Relaxed structures from a DFT study of AlCl3 adsorbed on Mo(111)

They can include metastable forms and reference structures, such as a clean host or a free molecule. Learned potentials proposed many of the starting structures, and made any amorphous part.

A slab (AlCl3Mo84), relaxed in rev-vdW-DF2 with the first 42 atoms held:
88
Lattice="11.7814 0 0 -5.8907 10.203 0 0 0 25" pbc="T T F"
Mo 9.257 0.486 6
Mo 1.683 1.943 6
Mo 5.891 3.401 6
Mo -1.683 4.859 6
Mo 2.525 6.316 6
Mo 6.732 7.774 6
Mo -0.841 9.231 6
Mo 6.732 0.972 6.909
Mo -0.841 2.429 6.909
Mo 3.366 3.887 6.909
Mo 7.574 5.344 6.909
Mo 0 6.802 6.909
Mo 4.208 8.26 6.909
Mo -3.366 9.717 6.909
Mo 0 0 7.818
Mo 4.208 1.458 7.818
Mo 8.415 2.915 7.818
Mo 0.842 4.373 7.818
Mo 5.049 5.83 7.818
Mo -2.525 7.288 7.818
Mo 1.683 8.745 7.818
Mo 9.257 0.486 8.727
Mo 1.683 1.943 8.727
Mo 5.891 3.401 8.727
Mo -1.683 4.859 8.727
Mo 2.525 6.316 8.727
Mo 6.732 7.774 8.727
Mo -0.841 9.231 8.727
Mo 6.732 0.972 9.636
Mo -0.841 2.429 9.636
Mo 3.366 3.887 9.636
Mo 7.574 5.344 9.636
Mo 0 6.802 9.636
Mo 4.208 8.26 9.636
Mo -3.366 9.717 9.636
Mo 0 0 10.545
Mo 4.208 1.458 10.545
Mo 8.415 2.915 10.545
Mo 0.842 4.373 10.545
Mo 5.049 5.83 10.545
Mo -2.525 7.288 10.545
Mo 1.683 8.745 10.545
Mo 9.258 0.482 11.467
Mo 1.683 1.939 11.466
Mo 5.885 3.405 11.464
Mo -1.683 4.858 11.47
Mo 2.528 6.318 11.466
Mo 6.729 7.776 11.467
Mo -0.837 9.233 11.466
Mo 6.732 0.966 12.391
Mo -0.844 2.423 12.408
Mo 3.364 3.883 12.39
Mo 7.572 5.342 12.407
Mo -0.001 6.797 12.408
Mo 4.205 8.256 12.402
Mo -3.369 9.71 12.392
Mo 8.407 2.911 13.244
Mo 0.841 4.371 13.247
Mo -2.531 7.289 13.247
Mo 11.774 0.008 13.289
Mo 4.203 1.456 13.288
Mo 5.057 5.828 13.292
Mo 1.67 8.737 13.29
Mo 9.233 0.492 14.279
Mo 1.674 1.966 14.283
Mo 5.909 3.389 14.277
Mo -1.687 4.852 14.256
Mo 2.521 6.293 14.276
Mo 6.741 7.783 14.28
Mo -0.87 9.211 14.279
Mo 6.725 0.966 15.016
Mo -0.856 2.433 15.037
Mo 3.363 3.885 15.016
Mo 7.579 5.34 15.038
Mo -0.007 6.788 15.034
Mo 4.199 8.256 15.013
Mo -3.373 9.715 15.017
Mo 11.762 0.006 15.735
Mo 4.199 1.453 15.732
Mo 5.051 5.829 15.737
Mo 1.668 8.729 15.737
Mo 8.343 2.847 15.839
Mo 0.917 4.35 15.835
Mo -2.57 7.361 15.833
Al -1.698 4.849 16.928
Cl 8.792 3.357 18.208
Cl 0.237 4.479 18.204
Cl -2.348 6.71 18.204

A slab (AlCl3Mo84), relaxed in rev-vdW-DF2 with the first 42 atoms held:
88
Lattice="11.7814 0 0 -5.8907 10.203 0 0 0 25" pbc="T T F"
Mo 9.257 0.486 6
Mo 1.683 1.943 6
Mo 5.891 3.401 6
Mo -1.683 4.859 6
Mo 2.525 6.316 6
Mo 6.732 7.774 6
Mo -0.841 9.231 6
Mo 6.732 0.972 6.909
Mo -0.841 2.429 6.909
Mo 3.366 3.887 6.909
Mo 7.574 5.344 6.909
Mo 0 6.802 6.909
Mo 4.208 8.26 6.909
Mo -3.366 9.717 6.909
Mo 0 0 7.818
Mo 4.208 1.458 7.818
Mo 8.415 2.915 7.818
Mo 0.842 4.373 7.818
Mo 5.049 5.83 7.818
Mo -2.525 7.288 7.818
Mo 1.683 8.745 7.818
Mo 9.257 0.486 8.727
Mo 1.683 1.943 8.727
Mo 5.891 3.401 8.727
Mo -1.683 4.859 8.727
Mo 2.525 6.316 8.727
Mo 6.732 7.774 8.727
Mo -0.841 9.231 8.727
Mo 6.732 0.972 9.636
Mo -0.841 2.429 9.636
Mo 3.366 3.887 9.636
Mo 7.574 5.344 9.636
Mo 0 6.802 9.636
Mo 4.208 8.26 9.636
Mo -3.366 9.717 9.636
Mo 0 0 10.545
Mo 4.208 1.458 10.545
Mo 8.415 2.915 10.545
Mo 0.842 4.373 10.545
Mo 5.049 5.83 10.545
Mo -2.525 7.288 10.545
Mo 1.683 8.745 10.545
Mo 9.252 0.481 11.462
Mo 1.689 1.941 11.461
Mo 5.886 3.401 11.467
Mo -1.685 4.864 11.463
Mo 2.528 6.32 11.47
Mo 6.734 7.769 11.469
Mo -0.842 9.232 11.475
Mo -0.843 2.424 12.317
Mo 6.732 0.973 12.404
Mo 3.356 3.887 12.401
Mo 7.572 5.331 12.401
Mo 0.002 6.791 12.403
Mo 4.213 8.26 12.402
Mo -3.375 9.71 12.403
Mo 11.772 0.012 13.256
Mo 4.203 1.455 13.299
Mo 8.426 2.91 13.26
Mo 0.827 4.358 13.258
Mo 5.045 5.829 13.3
Mo -2.53 7.285 13.299
Mo 1.676 8.745 13.299
Mo 9.251 0.484 14.243
Mo 1.675 1.94 14.239
Mo -1.69 4.85 14.241
Mo 5.904 3.393 14.276
Mo 2.502 6.297 14.278
Mo 6.716 7.788 14.281
Mo -0.85 9.227 14.295
Mo 6.752 0.994 15.035
Mo -0.848 2.422 14.977
Mo 3.331 3.885 15.026
Mo 7.58 5.313 15.026
Mo 0.001 6.759 15.03
Mo 4.214 8.281 15.027
Mo -3.41 9.723 15.032
Mo 4.202 1.456 15.738
Mo 5.037 5.825 15.736
Mo -2.539 7.285 15.737
Mo 1.672 8.733 15.737
Mo 8.39 2.912 15.849
Mo 0.835 4.375 15.846
Mo 5.886 10.187 15.848
Al -0.859 2.424 17.518
Cl -0.182 0.45 18.379
Cl 8.875 2.814 18.382
Cl 0.505 3.998 18.382
